Relaxed surfaces of Hf5RbN6 (P-3m1)

Miller indices refer to the conventional cell with roughly a = 3.2 Å, c = 17.2 Å. A slab's termination, or an adsorbate's site, needn't be the most stable one. Unless it was free, the lattice is the bulk crystal's, which may come from another functional.

A (01-14) slab (25 Hf, 30 N and 5 Rb atoms), relaxed in r2SCAN:
60
Lattice="3.2345 0 0 0 20.5112 0 0 0 26.2291" pbc="T T F"
Rb 0 7.144 7.691
N 1.617 9.783 7.948
Hf 0 10.972 8.25
N 1.617 12.851 8.363
Hf 0 14.325 8.544
N 1.617 15.875 8.451
N 1.617 19.012 8.495
N 1.617 1.62 8.559
Hf 0 0.058 8.732
N 1.617 4.608 8.723
Hf 0 17.442 8.693
Hf 0 3.24 8.755
N 0 11.156 10.333
Rb 1.617 8.661 10.573
Hf 1.617 12.453 10.639
N 0 14.193 10.648
Hf 1.617 5.011 10.812
Hf 1.617 15.84 10.778
N 0 0.03 10.881
Hf 1.617 1.585 10.881
N 0 3.251 10.875
N 0 17.382 10.855
Hf 1.617 18.96 10.856
N 0 6.299 11.086
N 1.617 12.701 12.736
Hf 0 14.022 13.017
Hf 0 0 13.115
N 1.617 1.622 13.122
N 1.617 4.797 13.149
Rb 0 10.256 13.115
N 1.617 15.714 13.08
Hf 0 17.318 13.075
N 1.617 18.889 13.107
Hf 0 3.194 13.154
Hf 0 6.489 13.212
N 1.617 7.81 13.493
N 0 14.212 15.143
Hf 1.617 18.926 15.348
N 0 20.481 15.348
Hf 1.617 1.551 15.373
N 0 3.129 15.374
Hf 1.617 15.5 15.417
N 0 17.261 15.354
Hf 1.617 4.671 15.451
N 0 6.319 15.581
Hf 1.617 8.058 15.59
Rb 1.617 11.85 15.656
N 0 9.355 15.896
Hf 0 3.069 17.536
N 1.617 15.903 17.506
Hf 0 17.272 17.474
Hf 0 20.453 17.497
N 1.617 1.499 17.734
Hf 0 6.186 17.685
N 1.617 18.891 17.67
N 1.617 4.636 17.778
N 1.617 7.66 17.866
Hf 0 9.539 17.979
N 1.617 10.729 18.281
Rb 0 13.367 18.538
